Relaxed structures: Fd-3m LaNi2(100) on Pa-3 MgTe2(100)

2 cells of LaNi2(100) on 1 of MgTe2(100), with [010] along [010]; the film is strained by −3.2% and −3.2% in the plane and +4.5% along its normal. The learned potential PET-MAD placed the film on the substrate, for up to three pairs of terminations. DFT then relaxed up to 6 Å on each side of the interface, with the rest of the substrate held and the rest of the film rigid, and the same atoms of each slab alone.

The interface (14 La, 14 Mg, 28 Ni and 28 Te atoms), relaxed in r2SCAN+rVV10:
84
Lattice="7.0431 0 0 0 7.0431 0 0 0 51.84" pbc="T T F"
Te 6.22 2.591 6.6
Te 4.353 6.107 6.603
Mg 3.66 3.488 7.676
Mg 6.907 7.017 7.68
Te 2.725 0.717 8.13
Te 0.804 4.244 8.129
Te 6.217 0.832 10.268
Te 4.345 4.352 10.264
Mg 0.043 3.551 10.949
Mg 3.476 0.029 10.95
Te 2.724 2.724 11.789
Te 0.797 6.246 11.789
Te 6.246 2.724 13.716
Te 4.319 6.246 13.716
Mg 0 0 14.513
Mg 3.522 3.522 14.513
Te 2.724 0.797 15.311
Te 0.797 4.319 15.311
Te 6.246 0.797 17.237
Te 4.319 4.319 17.237
Mg 3.522 0 18.035
Mg 0 3.522 18.035
Te 2.724 2.724 18.832
Te 0.797 6.246 18.832
Te 6.246 2.724 20.759
Te 4.319 6.246 20.759
Mg 0 0 21.556
Mg 3.522 3.522 21.556
Te 2.724 0.797 22.354
Te 0.797 4.319 22.354
Te 6.246 0.797 24.28
Te 4.319 4.319 24.28
Mg 7.015 3.502 25.115
Mg 3.546 7.028 25.113
Te 2.713 2.709 25.835
Te 0.796 6.225 25.841
Te 6.738 2.914 27.996
Mg 4.105 3.731 28.048
Te 3.825 6.482 27.988
Mg 6.492 0.148 28.118
Te 3.266 3.035 30.653
Te 0.181 6.35 30.705
La 6.959 2.892 31.259
La 3.599 6.551 31.258
Ni 1.824 4.678 31.991
Ni 4.799 1.7 32.105
La 6.947 6.609 33.895
Ni 4.28 0.395 34.002
Ni 6.096 2.231 34.004
Ni 0.73 3.92 33.993
Ni 2.588 5.762 33.993
La 3.364 3.124 34.109
Ni 2.5 0.478 35.684
Ni 0.809 2.163 35.685
Ni 6.019 4.003 35.681
Ni 4.338 5.688 35.681
La 5.19 1.308 36.512
La 1.613 4.884 36.522
Ni 0.762 0.443 37.512
Ni 2.546 2.225 37.501
Ni 4.274 3.953 37.501
Ni 6.054 5.737 37.513
La 6.932 3.083 38.48
La 3.41 6.605 38.48
Ni 6.067 0.431 39.401
Ni 4.277 2.22 39.4
Ni 2.546 3.953 39.401
Ni 0.756 5.741 39.4
La 1.654 1.325 40.424
La 5.176 4.847 40.424
Ni 4.332 0.483 41.195
Ni 6.01 2.163 41.206
Ni 0.81 4.005 41.195
Ni 2.488 5.684 41.206
Ni 2.578 0.411 42.885
Ni 0.737 2.254 42.89
La 3.42 3.117 42.932
Ni 6.099 3.933 42.885
Ni 4.259 5.775 42.89
La 6.942 6.639 42.932
Ni 1.808 1.483 44.849
Ni 5.33 5.004 44.849
La 6.805 2.99 45.34
La 3.283 6.512 45.34

The strained slab of Fd-3m LaNi2(100) alone (14 La and 28 Ni atoms), relaxed in r2SCAN+rVV10:
42
Lattice="7.0431 0 0 0 7.0431 0 0 0 26.88" pbc="T T F"
La 0.015 2.955 6.454
La 3.538 6.475 6.455
Ni 5.017 1.486 7.047
Ni 1.496 5.006 7.047
La 3.402 3.091 8.871
La 6.926 6.614 8.87
Ni 4.264 0.389 8.99
Ni 6.11 2.238 8.992
Ni 0.741 3.911 8.99
Ni 2.589 5.759 8.992
Ni 2.502 0.479 10.666
Ni 0.841 2.139 10.655
Ni 6.023 4.001 10.666
Ni 4.363 5.66 10.654
La 5.184 1.315 11.477
La 1.662 4.837 11.477
Ni 0.771 0.423 12.496
Ni 2.557 2.209 12.495
Ni 4.293 3.945 12.496
Ni 6.078 5.731 12.496
La 6.945 3.073 13.448
La 3.424 6.595 13.448
Ni 6.08 0.421 14.369
Ni 4.29 2.209 14.368
Ni 2.559 3.942 14.369
Ni 0.769 5.731 14.368
La 1.667 1.315 15.392
La 5.189 4.837 15.392
Ni 4.345 0.473 16.164
Ni 6.023 2.152 16.174
Ni 0.824 3.994 16.164
Ni 2.501 5.674 16.174
Ni 2.591 0.401 17.853
Ni 0.751 2.244 17.859
La 3.434 3.107 17.901
Ni 6.112 3.922 17.853
Ni 4.272 5.765 17.859
La 6.955 6.628 17.901
Ni 1.821 1.472 19.818
Ni 5.343 4.994 19.818
La 6.818 2.98 20.309
La 3.297 6.502 20.309

The interface (14 La, 14 Mg, 28 Ni and 28 Te atoms), relaxed in r2SCAN+rVV10:
84
Lattice="7.0431 0 0 0 7.0431 0 0 0 50.4" pbc="T T F"
Te 6.22 2.591 6.607
Te 4.353 6.107 6.61
Mg 3.66 3.488 7.683
Mg 6.907 7.017 7.687
Te 2.725 0.717 8.137
Te 0.804 4.244 8.136
Te 6.217 0.832 10.275
Te 4.345 4.352 10.271
Mg 3.476 0.029 10.957
Mg 0.043 3.551 10.956
Te 2.724 2.724 11.796
Te 0.797 6.246 11.796
Te 6.246 2.724 13.723
Te 4.319 6.246 13.723
Mg 0 0 14.52
Mg 3.522 3.522 14.52
Te 2.724 0.797 15.318
Te 0.797 4.319 15.318
Te 6.246 0.797 17.244
Te 4.319 4.319 17.244
Mg 3.522 0 18.042
Mg 0 3.522 18.042
Te 2.724 2.724 18.839
Te 0.797 6.246 18.839
Te 6.246 2.724 20.766
Te 4.319 6.246 20.766
Mg 0 0 21.563
Mg 3.522 3.522 21.563
Te 2.724 0.797 22.361
Te 0.797 4.319 22.361
Te 6.246 0.797 24.287
Te 4.319 4.319 24.287
Mg 7.024 3.505 25.09
Mg 3.544 7.028 25.095
Te 2.725 2.705 25.86
Te 0.806 6.227 25.861
Te 6.712 2.941 27.958
Te 3.827 6.46 27.97
Mg 6.488 0.175 28.113
Mg 4.061 3.701 28.134
Te 3.38 2.982 30.824
Te 0.025 6.483 30.827
La 6.947 2.981 31.158
La 3.52 6.533 31.182
Ni 6.674 0.972 32.945
Ni 4.967 2.691 32.946
Ni 3.189 4.522 32.96
Ni 1.491 6.238 32.989
La 2.32 1.872 33.724
La 5.878 5.387 33.717
Ni 4.913 0.912 34.74
Ni 6.717 2.717 34.698
Ni 3.212 6.239 34.723
Ni 1.396 4.438 34.75
La 0.581 0.102 35.72
La 4.112 3.623 35.708
Ni 3.17 0.932 36.63
Ni 1.411 2.687 36.63
Ni 6.688 4.451 36.632
Ni 4.936 6.21 36.633
La 5.793 1.788 37.608
La 2.271 5.309 37.608
Ni 1.392 0.908 38.559
Ni 3.151 2.668 38.557
Ni 4.914 4.429 38.559
Ni 6.673 6.19 38.557
La 4.034 0.026 39.513
La 0.512 3.547 39.513
Ni 6.687 0.893 40.433
Ni 4.896 2.683 40.434
Ni 3.165 4.414 40.433
Ni 1.375 6.204 40.434
La 2.271 1.784 41.448
La 5.793 5.306 41.448
Ni 4.956 0.948 42.238
Ni 6.633 2.625 42.237
Ni 1.434 4.47 42.238
Ni 3.111 6.147 42.237
La 0.51 0.021 43.904
Ni 3.161 0.898 43.871
Ni 1.378 2.677 43.869
La 4.031 3.542 43.904
Ni 6.683 4.42 43.871
Ni 4.9 6.199 43.869

The strained slab of Fd-3m LaNi2(100) alone (14 La and 28 Ni atoms), relaxed in r2SCAN+rVV10:
42
Lattice="7.0431 0 0 0 7.0431 0 0 0 25.6" pbc="T T F"
La 6.936 2.945 6.649
La 3.56 6.606 6.752
Ni 6.626 0.878 7.979
Ni 4.875 2.63 7.98
Ni 3.161 4.452 7.992
Ni 1.405 6.205 7.992
La 2.32 1.92 8.821
La 5.917 5.369 8.827
Ni 4.868 0.871 9.769
Ni 6.686 2.688 9.768
Ni 1.37 4.414 9.772
Ni 3.176 6.221 9.787
La 0.604 0.127 10.789
La 4.125 3.643 10.789
Ni 3.191 0.955 11.683
Ni 1.433 2.713 11.688
Ni 6.712 4.476 11.688
Ni 4.955 6.234 11.682
La 5.809 1.807 12.655
La 2.287 5.329 12.655
Ni 1.409 0.928 13.606
Ni 3.167 2.688 13.603
Ni 4.93 4.449 13.606
Ni 6.689 6.209 13.603
La 4.05 0.045 14.559
La 0.529 3.567 14.559
Ni 6.703 0.913 15.48
Ni 4.912 2.702 15.48
Ni 3.181 4.434 15.48
Ni 1.391 6.224 15.48
La 2.287 1.804 16.495
La 5.809 5.325 16.495
Ni 4.972 0.968 17.284
Ni 6.649 2.645 17.283
Ni 1.45 4.489 17.284
Ni 3.127 6.166 17.283
Ni 3.177 0.918 18.917
Ni 1.395 2.697 18.916
Ni 6.699 4.439 18.917
Ni 4.916 6.218 18.916
La 0.526 0.041 18.951
La 4.048 3.562 18.951

The interface (14 La, 14 Mg, 28 Ni and 28 Te atoms), relaxed in r2SCAN+rVV10:
84
Lattice="7.0431 0 0 0 7.0431 0 0 0 50.4" pbc="T T F"
Te 6.22 2.591 6.773
Te 4.353 6.107 6.776
Mg 3.66 3.488 7.849
Mg 6.907 7.017 7.853
Te 2.725 0.717 8.303
Te 0.804 4.244 8.302
Te 6.217 0.832 10.441
Te 4.345 4.352 10.437
Mg 3.476 0.029 11.123
Mg 0.043 3.551 11.122
Te 2.724 2.724 11.962
Te 0.797 6.246 11.962
Te 6.246 2.724 13.888
Te 4.319 6.246 13.888
Mg 0 0 14.686
Mg 3.522 3.522 14.686
Te 2.724 0.797 15.483
Te 0.797 4.319 15.483
Te 6.246 0.797 17.41
Te 4.319 4.319 17.41
Mg 3.522 0 18.207
Mg 0 3.522 18.207
Te 2.724 2.724 19.005
Te 0.797 6.246 19.005
Te 6.246 2.724 20.931
Te 4.319 6.246 20.931
Mg 0 0 21.729
Mg 3.522 3.522 21.729
Te 2.724 0.797 22.526
Te 0.797 4.319 22.526
Te 6.246 0.797 24.453
Te 4.319 4.319 24.453
Mg 3.549 0.09 25.226
Mg 7.034 3.463 25.201
Te 0.898 6.126 25.84
Te 2.7 2.837 26.172
Te 4.212 6.379 27.841
Mg 6.817 0.336 27.974
Te 5.919 2.918 28.629
Mg 3.468 4.092 29.165
Te 1.856 1.581 29.535
La 4.816 0.58 30.703
Ni 6.991 2.458 31.05
Te 0.167 5.353 31.099
Ni 5.073 3.823 31.397
Ni 3.199 5.534 31.543
Ni 1.683 0.3 31.607
La 2.459 3.085 32.31
Ni 5.045 2.152 33.26
Ni 6.957 3.862 33.269
Ni 3.359 0.447 33.374
Ni 1.557 5.645 33.394
La 0.376 1.026 33.792
La 4.627 5.108 33.766
Ni 5.123 0.436 35.222
Ni 3.348 2.2 35.152
Ni 1.642 3.865 35.172
Ni 6.924 5.643 35.268
La 5.998 3.031 35.983
La 2.502 6.552 35.968
Ni 6.877 0.4 37.024
Ni 1.597 2.161 37.026
Ni 3.356 3.921 37.024
Ni 5.119 5.683 37.026
La 4.237 1.28 37.975
La 0.715 4.802 37.975
Ni 1.591 0.405 38.914
Ni 6.878 2.162 38.918
Ni 5.112 3.927 38.914
Ni 3.357 5.684 38.918
La 2.478 3.042 39.834
La 6 6.564 39.834
Ni 3.337 0.381 40.823
Ni 5.136 2.183 40.822
Ni 6.859 3.903 40.823
Ni 1.615 5.704 40.822
La 0.717 1.276 41.76
La 4.239 4.798 41.76
Ni 5.103 0.422 42.579
Ni 3.374 2.142 42.59
Ni 1.581 3.943 42.579
Ni 6.896 5.663 42.59
La 6.007 3.034 43.742
La 2.486 6.555 43.742

The strained slab of Fd-3m LaNi2(100) alone (14 La and 28 Ni atoms), relaxed in r2SCAN+rVV10:
42
Lattice="7.0431 0 0 0 7.0431 0 0 0 25.6" pbc="T T F"
La 2.503 3.061 6.71
La 6.024 6.583 6.71
Ni 1.638 0.406 6.768
Ni 6.891 2.194 6.769
Ni 5.16 3.927 6.768
Ni 3.37 5.715 6.769
Ni 3.429 0.465 8.387
Ni 5.099 2.135 8.387
Ni 6.951 3.986 8.387
Ni 1.578 5.657 8.387
La 0.744 1.299 9.206
La 4.265 4.821 9.206
Ni 5.149 0.416 10.225
Ni 3.38 2.185 10.225
Ni 1.628 3.937 10.225
Ni 6.902 5.706 10.225
La 6.026 3.06 11.153
La 2.505 6.582 11.153
Ni 6.906 0.419 12.113
Ni 1.625 2.181 12.116
Ni 3.384 3.941 12.113
Ni 5.147 5.702 12.116
La 4.265 1.3 13.065
La 0.743 4.821 13.065
Ni 1.619 0.425 14.004
Ni 6.907 2.182 14.008
Ni 5.141 3.946 14.004
Ni 3.385 5.704 14.008
La 2.506 3.062 14.924
La 6.028 6.583 14.924
Ni 3.366 0.401 15.912
Ni 5.165 2.202 15.911
Ni 6.887 3.922 15.912
Ni 1.643 5.724 15.911
La 0.746 1.296 16.849
La 4.267 4.817 16.849
Ni 5.131 0.441 17.669
Ni 3.402 2.161 17.68
Ni 1.609 3.963 17.669
Ni 6.924 5.683 17.68
La 6.035 3.053 18.832
La 2.514 6.575 18.832
